Relaxed structures from a DFT study of randomly placed N vacancies in TaN (Fm-3m); 12.0 per 100 lattice sites, or 24% of the N sites

They can include metastable forms, forms that only their symmetry keeps from distorting, and reference structures, such as a clean host or a free molecule. Many lattices were held, and may come from another functional. Learned potentials proposed many of the starting structures, and made any amorphous part.

A periodic cell (79 N and 104 Ta atoms), relaxed in PBEsol with the lattice free:
183
Lattice="10.8379 6.4772 0.0001 -6.525 8.6732 -6.5174 -4.3362 6.4793 10.8146" pbc="T T T"
Ta -6.489 8.673 -6.492
Ta 4.302 13.021 -4.498
Ta -0.198 8.682 -4.364
Ta -2.182 10.779 -4.401
Ta 2.108 10.924 -4.407
Ta -0.012 13.085 -4.433
Ta 2.118 15.175 -4.378
N -4.39 6.487 -4.321
Ta -4.359 8.707 -4.318
N -4.404 10.877 -4.286
N -2.238 13.019 -4.322
N 4.305 15.165 -4.298
N -0.018 10.865 -4.24
N 2.156 13.044 -4.237
Ta 2.112 8.568 -2.269
Ta -2.291 8.683 -2.283
Ta -2.383 4.331 -2.16
N -0.146 4.33 -2.17
N -2.106 6.494 -2.192
Ta 0.12 6.506 -2.24
N -0.087 8.681 -2.181
N 4.284 8.654 -2.206
N -6.57 10.84 -2.248
N -2.155 10.847 -2.208
N 2.218 10.787 -2.218
Ta -2.175 12.974 -2.158
N -0.028 13.023 -2.239
N 4.314 12.988 -2.243
N -4.301 13.066 -2.241
Ta -0.013 15.231 -2.25
N 2.242 15.163 -2.165
Ta 2.04 17.312 -2.242
N 2.32 6.439 -2.084
Ta -4.354 6.488 -2.143
Ta -6.374 8.704 -2.138
Ta 6.489 8.715 -2.082
Ta -4.339 10.825 -2.117
Ta 4.472 10.814 -2.127
Ta 0.012 10.846 -1.993
Ta 2.132 13.004 -2.034
N -0.099 6.559 -0.11
N -2.145 8.63 -0.077
N 2.177 8.663 -0.059
N -0.047 15.119 -0.077
Ta -0.018 17.307 -0.103
N 2.207 17.354 -0.06
Ta 2.198 2.15 0.048
Ta 0.037 4.293 0.017
N 2.254 4.308 -0.04
Ta 4.451 4.275 0.012
N -2.136 4.364 -0.007
N -4.493 6.495 0.03
Ta -2.289 6.491 -0.01
N 4.261 6.455 -0.022
Ta 6.5 6.467 0.012
N 8.705 6.497 0.002
Ta -4.313 8.693 -0.037
Ta 4.371 8.661 -0.009
Ta 8.696 8.677 -0.009
Ta -0.025 8.821 -0.01
Ta -6.365 10.799 -0.031
Ta -2.169 10.827 -0.005
N 4.26 10.814 0.008
Ta 6.485 10.804 -0.001
Ta 2.057 10.886 0.011
N -6.549 12.99 0.027
Ta -4.355 12.997 -0.044
N -2.151 13.046 -0.042
Ta 0.019 12.958 -0.011
Ta 4.128 12.974 0.007
Ta 2.121 15.101 0.015
N 4.332 15.126 -0.011
Ta -2.194 15.208 -0.022
Ta 2.094 6.493 0.077
Ta 0.061 6.45 2.042
Ta -4.268 10.814 2.034
Ta -2.16 17.241 2.048
Ta -0.097 2.177 2.056
Ta 2.083 4.346 2.119
Ta 4.411 6.567 2.128
Ta 6.507 8.619 2.075
Ta -2.214 8.784 2.106
Ta 4.405 10.665 2.149
Ta -0.06 10.817 2.066
N -8.698 12.888 2.119
N -4.429 12.992 2.122
Ta -2.226 12.979 2.09
Ta 2.123 12.999 2.09
Ta -0.01 15.136 2.12
Ta 4.146 15.11 2.103
Ta -4.255 15.165 2.071
Ta 2.139 17.127 2.1
N 0.007 17.312 2.112
Ta -2.317 4.282 2.161
N -0.126 4.328 2.221
Ta -4.333 6.301 2.155
N -2.139 6.504 2.186
N -4.401 8.567 2.197
N -0.016 8.61 2.169
Ta 2.19 8.601 2.182
N -6.495 10.849 2.176
N 2.164 10.809 2.189
N 4.328 12.891 2.185
N -0.066 12.979 2.205
Ta -6.59 13.09 2.152
N -6.447 15.185 2.172
N 2.241 6.461 2.268
Ta 0.015 19.485 2.301
Ta -2.184 10.797 4.088
Ta -2.189 15.13 4.107
N 0.009 6.45 4.238
N -4.352 10.85 4.23
Ta 2.123 15.088 4.156
N 4.296 15.111 4.239
N -2.197 17.283 4.238
N -2.117 4.32 4.325
N 4.347 6.44 4.323
N -4.372 6.467 4.317
N -2.19 8.636 4.27
Ta 4.387 8.613 4.309
Ta 2.173 10.544 4.308
Ta 6.486 10.723 4.287
N 0.011 10.843 4.284
N 4.313 10.84 4.321
N 2.139 12.797 4.288
N -6.518 12.952 4.292
Ta -4.285 13.008 4.279
N -2.127 12.961 4.328
Ta -8.739 13.053 4.305
Ta -6.562 15.173 4.349
N -4.376 15.198 4.26
N -0.036 15.293 4.266
N 2.171 17.307 4.337
Ta -4.382 17.397 4.329
Ta -0.005 17.501 4.329
Ta -2.174 19.468 4.308
Ta 0.09 4.306 4.4
Ta -2.144 6.488 4.444
Ta 2.181 6.619 4.431
Ta 0.023 8.606 4.365
Ta -4.382 8.681 4.428
Ta -6.488 10.729 4.358
Ta 4.251 13.011 4.351
Ta 0.031 13.069 4.395
N -2.255 15.244 6.333
N -2.179 10.808 6.379
N -4.391 12.94 6.419
Ta -0.034 15.015 6.406
Ta 4.418 15.141 6.408
Ta -2.182 4.466 6.476
Ta -4.206 6.504 6.474
Ta 0.003 6.5 6.495
Ta -2.082 8.577 6.475
Ta 2.165 8.631 6.533
Ta -0.016 10.55 6.475
Ta 4.352 10.568 6.452
Ta -4.351 10.724 6.463
N 2.166 10.82 6.521
N 6.502 10.814 6.547
N -6.524 10.914 6.497
N -0.053 12.763 6.534
N 4.353 12.862 6.51
Ta 2.104 13.008 6.458
Ta -2.202 13.06 6.54
Ta -6.571 13.171 6.457
N 2.19 15.13 6.465
N -0.047 17.261 6.496
Ta 2.138 17.26 6.601
N -4.254 8.622 6.715
N -4.339 6.501 8.64
Ta -2.25 10.803 8.615
N -0.035 10.803 8.638
N 4.368 10.786 8.639
N 2.261 13.012 8.63
N 4.365 15.134 8.604
Ta -2.162 6.491 8.662
N -2.167 8.646 8.663
Ta -0.001 8.615 8.662
N 2.176 8.648 8.682
Ta 0.154 12.966 8.667
Ta 4.339 12.977 8.697
Ta 2.183 10.803 8.751
Ta -4.287 8.646 8.919

A periodic cell (79 N and 104 Ta atoms), relaxed in PBEsol with the lattice free:
183
Lattice="-10.8115 0.0014 -6.5129 -4.3315 8.6606 8.6936 4.3255 8.6511 -8.6872" pbc="T T T"
N -6.599 8.648 -12.992
Ta -4.332 8.603 -13.012
N -6.486 6.488 -10.919
Ta -2.208 8.628 -10.892
N -8.629 8.711 -10.865
Ta -6.338 8.66 -10.853
Ta -4.294 10.754 -10.868
Ta -8.624 6.517 -10.763
Ta -4.337 6.641 -10.816
N 0.02 8.648 -10.775
N -6.476 10.846 -10.815
Ta -8.665 13.015 -8.926
Ta -4.304 8.697 -8.811
Ta -8.473 4.307 -8.685
Ta -6.487 6.323 -8.663
N -4.3 6.492 -8.653
N -6.56 8.584 -8.705
N -2.168 8.63 -8.69
Ta -8.825 8.651 -8.698
N 2.16 8.689 -8.706
N -8.743 10.843 -8.71
N -4.378 10.848 -8.658
Ta -2.153 10.772 -8.699
N -6.422 12.979 -8.661
N -8.718 6.469 -8.646
Ta -6.548 10.799 -8.597
Ta -2.123 6.471 -8.504
Ta -0.044 8.627 -8.52
Ta -6.491 4.332 -6.681
N -8.673 12.961 -6.692
Ta -6.517 8.752 -6.561
Ta -2.09 13.02 -6.55
N -6.511 15.113 -6.617
N -6.488 2.158 -6.505
N -8.675 4.276 -6.496
N -4.306 4.312 -6.451
Ta -2.101 4.4 -6.516
N -10.765 6.528 -6.479
Ta -8.611 6.475 -6.533
Ta -4.146 6.5 -6.486
Ta -0.019 6.487 -6.496
N -8.675 8.625 -6.487
Ta -2.111 8.623 -6.481
Ta 1.968 8.65 -6.525
N -4.326 8.675 -6.548
Ta -8.493 10.792 -6.539
Ta -3.984 10.833 -6.497
Ta -0.054 10.799 -6.511
N 2.187 10.831 -6.514
N -10.739 10.866 -6.503
N -6.208 10.866 -6.489
Ta -6.552 12.965 -6.466
N -4.327 12.987 -6.545
Ta -10.79 13.139 -6.484
Ta -8.693 15.161 -6.484
Ta -10.772 17.294 -6.467
Ta -8.641 2.071 -6.386
N -6.41 6.538 -6.418
N 2.158 6.493 -6.44
Ta -8.662 13.019 -4.459
Ta -10.81 15.16 -4.464
N -4.29 2.188 -4.424
N -10.786 4.333 -4.353
N -6.499 4.324 -4.445
Ta -0.037 4.322 -4.407
N -8.671 6.378 -4.37
N -4.355 6.506 -4.358
N -6.404 8.607 -4.372
Ta -0.032 8.667 -4.36
Ta -6.552 10.717 -4.397
N -4.362 10.857 -4.362
Ta 2.151 10.977 -4.374
Ta 0.101 13.045 -4.427
Ta -4.335 13.119 -4.361
Ta -10.667 2.116 -4.337
Ta -6.502 2.126 -4.317
Ta -8.599 4.107 -4.287
N -2.239 4.326 -4.326
Ta -10.831 6.528 -4.311
Ta -2.133 6.492 -4.326
N 0.044 6.483 -4.323
Ta -8.683 8.641 -4.288
Ta -4.133 8.648 -4.33
Ta -10.842 10.618 -4.338
N -8.706 10.849 -4.348
Ta -2.129 10.861 -4.344
N 0.02 10.853 -4.343
N -10.845 12.919 -4.287
N -6.497 12.924 -4.297
N -2.115 13.015 -4.331
N -8.629 15.133 -4.273
Ta -6.452 15.129 -4.328
Ta -4.4 4.354 -4.24
Ta -6.533 6.507 -4.154
Ta -4.369 15.166 -2.34
Ta -4.558 2.136 -2.211
Ta -0.11 2.126 -2.21
N -8.712 4.301 -2.155
Ta -6.477 4.331 -2.195
N 0.064 4.342 -2.155
Ta -10.92 4.401 -2.205
Ta -2.142 4.493 -2.164
Ta -8.684 6.489 -2.19
Ta -4.338 6.478 -2.188
Ta -0.104 6.579 -2.171
Ta -10.817 8.633 -2.192
Ta -6.57 8.622 -2.153
Ta -2.118 8.642 -2.165
N -4.346 8.652 -2.17
Ta -0.131 10.748 -2.171
Ta -12.935 10.795 -2.193
N -10.8 10.829 -2.205
Ta -8.655 10.78 -2.152
N -6.38 10.804 -2.232
Ta -4.116 10.809 -2.212
Ta -2.161 12.855 -2.16
N -12.973 12.987 -2.169
N -8.647 13.037 -2.246
N -0.011 12.963 -2.214
N -2.19 15.131 -2.157
N -2.342 2.283 -2.126
N -4.283 4.283 -2.078
Ta -6.505 12.966 -2.148
N -4.334 12.981 -2.118
N -6.52 15.125 -2.066
N -13 8.667 -2.033
Ta -10.778 12.988 -1.983
Ta -0.007 15.182 -2.008
Ta -10.796 6.493 -0.207
Ta -6.508 6.421 -0.068
Ta -8.679 8.665 -0.099
Ta -6.686 10.798 -0.056
Ta -2.167 10.799 -0.122
N -4.274 15.152 -0.08
N -4.35 2.144 -0.048
Ta -2.246 2.18 0.036
N -0.052 2.196 -0.012
Ta -8.458 4.32 -0.043
N -2.215 4.307 -0.003
Ta -0.033 4.41 0.035
N -12.962 6.509 0.006
N -4.326 6.525 -0.013
Ta -2.156 6.479 0.019
N -2.172 8.634 0.013
Ta -4.28 8.695 -0.035
Ta -0.037 8.653 0.027
N -13.024 10.811 0.04
N -4.428 10.845 -0.013
Ta -10.794 10.873 -0.016
Ta -8.712 12.925 -0.007
N -6.507 12.984 -0.008
N -2.142 12.992 0.002
Ta -2.019 15.178 0.03
Ta -4.399 4.32 0.072
N -8.668 6.476 0.082
N -6.464 8.628 0.063
N -10.838 8.665 0.057
Ta -4.314 13.009 0.134
Ta -12.974 8.646 0.264
Ta -8.69 10.815 1.974
N -6.461 6.519 2.122
N -8.655 8.666 2.12
N -4.29 8.749 2.087
N -2.19 10.778 2.116
Ta -2.187 4.362 2.179
Ta -4.255 6.508 2.172
Ta -2.098 8.574 2.204
N -6.527 10.839 2.177
Ta -4.351 11.011 2.165
Ta -2.309 12.985 2.174
Ta -8.683 6.516 2.338
Ta -10.873 8.632 2.292
Ta -6.453 8.647 2.268
Ta -4.369 8.622 4.237
Ta -2.164 6.527 4.329
N -4.239 10.798 4.334
Ta -6.698 6.514 4.357
N -4.416 6.516 4.412
Ta -8.77 8.63 4.35
N -6.581 8.673 4.398
Ta -6.406 10.825 4.416
Ta -6.433 8.722 6.51
N -4.275 8.658 6.459

A periodic cell (79 N and 104 Ta atoms), relaxed in PBEsol with the lattice free:
183
Lattice="-0.0233 -8.6519 8.6687 -4.333 8.6432 8.6717 -13.0102 -2.1825 -2.1518" pbc="T T T"
Ta -10.896 -2.28 0.014
N -8.702 -2.145 -0.039
Ta -4.362 -0.027 0.01
N -13.122 -2.163 0.055
Ta -6.485 -2.214 0.119
N -10.861 -0.066 0.067
N -13.137 -4.394 2.095
N -10.714 -2.178 2.132
N -2.096 -2.189 2.083
N -13.05 -0.053 2.075
Ta -10.894 -4.408 2.175
N -8.714 -4.38 2.151
Ta -8.507 -2.194 2.208
Ta -4.353 -2.122 2.175
N -8.701 -0.012 2.182
Ta -6.477 -0.041 2.182
Ta -2.344 -0.04 2.198
Ta -4.348 2.009 2.151
N -6.505 2.148 2.171
N -2.183 2.151 2.188
Ta -12.956 -2.227 2.269
Ta -10.921 0.019 2.293
Ta -10.824 -6.499 4.174
Ta -2.281 -2.145 4.215
Ta -4.399 -0.016 4.234
N -13.017 -6.487 4.334
Ta -6.548 -6.5 4.335
Ta -12.943 -4.294 4.252
Ta -8.501 -4.295 4.284
Ta -4.498 -4.323 4.341
Ta -10.947 -2.181 4.266
N -15.11 -0.038 4.342
Ta -12.874 -0.015 4.305
Ta -8.388 -0.032 4.343
Ta -10.902 2.038 4.347
N -8.73 2.119 4.299
Ta -2.172 2.305 4.348
N -8.69 -6.482 4.402
N -2.229 -4.353 4.363
N -10.725 -4.331 4.422
N -8.73 -2.156 4.38
Ta -6.478 -2.175 4.379
N -10.598 -0.083 4.413
N -2.184 0.076 4.391
Ta -15.191 2.147 4.363
N -13.041 2.223 4.362
Ta -6.505 2.163 4.358
N -4.319 2.159 4.352
Ta -8.561 4.27 4.363
Ta -13.065 -8.659 4.494
N -4.37 -2.177 4.468
N -13.106 -2.147 4.515
N -10.896 -6.478 6.418
N -12.995 -4.359 6.445
Ta -6.523 -4.34 6.416
N -4.371 -0.027 6.436
Ta -13.057 -10.677 6.514
Ta -11.036 -8.622 6.529
N -8.755 -8.645 6.501
Ta -4.355 -6.67 6.504
Ta -13.098 -6.547 6.529
N -6.521 -6.497 6.514
N -2.206 -6.471 6.47
N -8.682 -4.363 6.477
N -4.353 -4.426 6.499
N -10.851 -2.157 6.468
N -15.124 -2.15 6.55
N -6.494 -2.115 6.539
N -2.123 -2.145 6.472
N -8.674 -0.054 6.537
N -13.05 -0.044 6.53
Ta -10.837 0.02 6.532
Ta -15.259 0.058 6.509
Ta -6.482 0.104 6.507
Ta -13.158 2.128 6.529
Ta -8.65 2.125 6.533
N -10.9 2.173 6.493
Ta -4.36 2.157 6.547
Ta -6.53 4.147 6.478
Ta -15.208 4.194 6.543
N -13.017 4.323 6.533
N -8.679 4.414 6.504
N -4.366 4.36 6.477
N -15.167 6.433 6.504
N -6.538 6.373 6.504
Ta -2.2 -4.301 6.648
Ta -8.677 -2.231 6.551
Ta -2.27 -0.017 6.583
Ta -10.825 4.316 6.632
N -10.824 6.461 6.56
Ta -8.704 -6.488 6.659
Ta -10.827 -4.338 6.671
Ta -13.004 -2.215 6.748
Ta -4.315 -2.19 6.701
Ta -13.057 -8.665 8.507
N -6.563 -8.661 8.635
N -2.2 -8.597 8.64
Ta -6.48 2.162 8.649
N -6.498 4.359 8.647
N -8.685 6.392 8.65
Ta -6.571 6.502 8.611
Ta -8.706 -8.502 8.674
N -12.99 -6.517 8.711
Ta -10.785 -6.489 8.674
Ta -6.704 -6.468 8.668
N -4.433 -6.509 8.663
Ta -2.173 -6.393 8.663
Ta -13.023 -4.378 8.683
Ta -8.726 -4.367 8.703
N -6.501 -4.321 8.696
Ta -4.292 -4.275 8.703
Ta -15.132 -2.269 8.707
Ta -10.851 -2.246 8.695
Ta -6.319 -2.177 8.701
Ta -2.168 -2.199 8.721
N -8.598 -2.12 8.68
N -15.186 -0.084 8.67
N -10.842 -0.024 8.694
N -6.477 -0.016 8.718
Ta -4.309 -0.009 8.685
Ta -15.216 2.134 8.667
N -13.011 2.108 8.664
Ta -10.766 2.199 8.681
N -14.948 4.244 8.697
Ta -8.715 4.193 8.656
Ta -4.296 4.245 8.658
Ta -17.183 4.328 8.65
Ta -12.751 4.338 8.709
N -4.385 6.519 8.676
Ta -13.014 -0.115 8.753
Ta -8.657 0.11 8.754
Ta -8.699 -6.496 10.702
Ta -15.195 -4.404 10.744
Ta -10.842 -4.335 10.694
Ta -4.263 -2.165 10.802
Ta -15.133 -0.005 10.839
Ta -10.868 -0.021 10.832
N -4.363 0.011 10.825
Ta -13.061 2.058 10.824
Ta -8.666 2.108 10.804
N -6.481 2.167 10.823
Ta -4.31 2.17 10.772
Ta -10.815 4.3 10.841
N -4.401 4.354 10.83
Ta -13.159 -6.506 10.852
N -10.933 -6.482 10.858
N -4.383 -4.414 10.85
N -13.003 -4.336 10.863
N -8.698 -4.258 10.881
Ta -6.536 -4.32 10.938
Ta -2.209 -4.308 10.86
N -15.297 -2.208 10.857
Ta -13.024 -2.168 10.854
N -10.854 -2.198 10.852
N -6.498 -2.177 10.86
Ta -8.711 -2.019 10.855
Ta -6.613 -0.019 10.923
Ta -17.235 2.098 10.851
N -10.878 2.156 10.858
N -8.671 4.315 10.85
Ta -6.559 4.309 10.86
N -10.83 -4.375 12.98
N -15.225 -4.324 12.979
Ta -4.365 -4.343 12.99
Ta -13.016 -4.206 13.018
Ta -15.03 -2.171 12.975
N -8.751 -2.234 12.994
Ta -6.544 -2.216 13.032
N -4.364 -2.178 13.003
Ta -10.941 -2.148 12.988
N -15.212 -0.014 13.033
Ta -13.004 -0.037 12.967
Ta -8.731 -0.017 12.982
Ta -4.527 -0.012 12.985
Ta -6.561 2 12.991
N -4.354 2.137 13.029
N -8.71 2.189 13.004
Ta -13.001 -2.14 15.004
Ta -8.699 -1.99 15.126
Ta -10.836 -0.037 15.098
Ta -6.564 -0.027 15.09
Ta -4.421 -2.121 15.195
N -4.3 0.021 15.167
